Relaxed structures: Ag(111) on Cu2O(111) (cuprite structure)

The metal film is strained to fit the substrate, and the learned potential PET-MAD placed it. DFT then relaxed the substrate's upper half and the film's two nearest planes, with the rest of the film rigid.

The substrate's slab alone (48 Cu and 24 O atoms), relaxed in r2SCAN+rVV10:
72
Lattice="8.9708 5.1793 0 -8.9708 5.1793 0 0 0 28.5324" pbc="T T F"
O -8.527 5.028 5.5
O -2.547 5.028 5.5
O 3.434 5.028 5.5
Cu -2.562 3.344 6.139
Cu 3.418 3.344 6.139
Cu 0.428 8.524 6.139
Cu -4.051 5.77 6.181
Cu 1.93 5.77 6.181
Cu 7.91 5.77 6.181
Cu -7.151 5.974 6.198
Cu -1.171 5.974 6.198
Cu 4.81 5.974 6.198
Cu -4.913 3.242 6.388
Cu 1.068 3.242 6.388
Cu -1.922 8.421 6.388
O -2.555 1.579 6.677
O -5.546 6.758 6.677
O 0.435 6.758 6.677
O -0.022 3.451 7.92
O 5.958 3.451 7.92
O 2.968 8.63 7.92
Cu -2.826 1.663 8.526
Cu -5.816 6.842 8.526
Cu 0.164 6.842 8.526
Cu 0.027 1.746 8.591
Cu -7.46 4.321 8.583
Cu -1.48 4.321 8.583
Cu 4.501 4.321 8.583
Cu -2.964 6.925 8.591
Cu 3.017 6.925 8.591
Cu -4.535 4.311 8.654
Cu 1.445 4.311 8.654
Cu 7.426 4.311 8.654
O 0 0 9.155
O -2.99 5.179 9.155
O 2.99 5.179 9.155
O -2.957 1.806 10.346
O -6.011 6.795 10.335
O -0.141 6.985 10.321
Cu -6.04 5.017 10.822
Cu 5.897 5.205 10.831
Cu 1.53 2.581 10.938
Cu -1.409 2.655 10.874
Cu -0.008 5.244 10.909
Cu 1.396 7.774 10.949
Cu 4.466 7.777 10.935
Cu -1.643 7.852 10.918
Cu -0.026 0.144 11.01
Cu 4.374 2.589 10.98
Cu -3.057 5.292 11.002
Cu 2.976 5.262 11.005
O 0.089 3.515 11.533
O 5.833 3.504 11.576
O 2.933 8.511 11.612
O -0.078 0.31 12.874
O -3.132 5.42 12.863
O 2.96 5.382 12.856
Cu -0.767 3.845 13.163
Cu -5.963 4.284 13.247
Cu 6.259 4.313 13.213
Cu 1.348 6.242 13.22
Cu 2.971 3.588 13.293
Cu -1.535 6.241 13.299
Cu 4.538 6.232 13.339
Cu -0.163 8.859 13.281
Cu 1.515 1.075 13.415
Cu -1.584 1.252 13.427
Cu -3.159 3.664 13.433
Cu -4.653 6.274 13.444
O -0.087 7.149 13.871
O -3.088 1.997 14.11
O 2.909 1.977 14.109

The substrate's slab alone (48 Cu and 24 O atoms), relaxed in r2SCAN+rVV10:
72
Lattice="8.9708 5.1793 0 -8.9708 5.1793 0 0 0 28.5324" pbc="T T F"
O -8.527 5.028 5.5
O -2.547 5.028 5.5
O 3.434 5.028 5.5
Cu -2.562 3.344 6.139
Cu 3.418 3.344 6.139
Cu 0.428 8.524 6.139
Cu -4.051 5.77 6.181
Cu 1.93 5.77 6.181
Cu 7.91 5.77 6.181
Cu -7.151 5.974 6.198
Cu -1.171 5.974 6.198
Cu 4.81 5.974 6.198
Cu -4.913 3.242 6.388
Cu 1.068 3.242 6.388
Cu -1.922 8.421 6.388
O -2.555 1.579 6.677
O -5.546 6.758 6.677
O 0.435 6.758 6.677
O -0.022 3.451 7.92
O 5.958 3.451 7.92
O 2.968 8.63 7.92
Cu -2.826 1.663 8.526
Cu -5.816 6.842 8.526
Cu 0.164 6.842 8.526
Cu 0.027 1.746 8.591
Cu -7.46 4.321 8.583
Cu -1.48 4.321 8.583
Cu 4.501 4.321 8.583
Cu -2.964 6.925 8.591
Cu 3.017 6.925 8.591
Cu -4.535 4.311 8.654
Cu 1.445 4.311 8.654
Cu 7.426 4.311 8.654
O 0 0 9.155
O -2.99 5.179 9.155
O 2.99 5.179 9.155
O -3.019 1.743 10.332
O 2.962 1.743 10.332
O -0.029 6.922 10.332
Cu -1.463 2.598 10.844
Cu -4.454 7.777 10.844
Cu 1.527 7.777 10.844
Cu 1.454 2.595 10.928
Cu -6.028 5.176 10.917
Cu -0.048 5.176 10.917
Cu 5.933 5.176 10.917
Cu -1.536 7.774 10.928
Cu 4.445 7.774 10.928
Cu -3.168 5.231 11.001
Cu 2.813 5.231 11.001
Cu 8.793 5.231 11.001
O -5.983 3.466 11.591
O -0.003 3.466 11.591
O 5.978 3.466 11.591
O -3.442 5.297 12.847
O 2.539 5.297 12.847
O 8.52 5.297 12.847
Cu -1.085 3.625 13.129
Cu 4.895 3.625 13.129
Cu 1.905 8.804 13.129
Cu 1.152 0.904 13.317
Cu -1.838 6.083 13.317
Cu 4.142 6.083 13.317
Cu -4.936 6.286 13.333
Cu 1.045 6.286 13.333
Cu 7.025 6.286 13.333
Cu -3.434 3.526 13.378
Cu 2.547 3.526 13.378
Cu -0.444 8.706 13.378
O 2.531 1.841 14.016
O -0.459 7.02 14.016
O 5.521 7.02 14.016

The strained film alone (52 Ag atoms), relaxed in r2SCAN+rVV10:
52
Lattice="8.9708 5.1793 0 -8.9708 5.1793 0 0 0 28.5324" pbc="T T F"
Ag 1.046 0.901 16.216
Ag -1.714 1.698 16.216
Ag 3.116 2.893 16.216
Ag 0.356 3.69 16.216
Ag -2.404 4.487 16.216
Ag 5.186 4.885 16.216
Ag -5.165 5.284 16.216
Ag 2.426 5.682 16.216
Ag -0.334 6.479 16.216
Ag -3.094 7.276 16.216
Ag 4.496 7.674 16.216
Ag 1.736 8.471 16.216
Ag -1.024 9.268 16.216
Ag -0.104 2.096 18.6
Ag -2.864 2.893 18.6
Ag 4.727 3.291 18.6
Ag -5.624 3.69 18.6
Ag 1.966 4.088 18.6
Ag -0.794 4.885 18.6
Ag 6.797 5.283 18.6
Ag -3.554 5.682 18.6
Ag 4.037 6.08 18.6
Ag -6.314 6.479 18.6
Ag 1.276 6.877 18.6
Ag -1.484 7.674 18.6
Ag 0.586 9.666 18.6
Ag -0.564 0.502 20.977
Ag 1.506 2.494 20.977
Ag -1.254 3.291 20.977
Ag 6.336 3.689 20.977
Ag -4.015 4.088 20.977
Ag 3.576 4.486 20.977
Ag -6.775 4.885 20.977
Ag 0.816 5.283 20.977
Ag -1.944 6.08 20.977
Ag 5.646 6.478 20.977
Ag -4.705 6.877 20.977
Ag 2.886 7.275 20.977
Ag 0.126 8.072 20.977
Ag 1.046 0.901 23.329
Ag -1.714 1.697 23.329
Ag 3.116 2.893 23.329
Ag 0.356 3.689 23.329
Ag -2.404 4.486 23.329
Ag 5.186 4.885 23.329
Ag -5.165 5.283 23.329
Ag 2.426 5.681 23.329
Ag -0.334 6.478 23.329
Ag -3.094 7.275 23.329
Ag 4.496 7.673 23.329
Ag 1.736 8.47 23.329
Ag -1.024 9.267 23.329
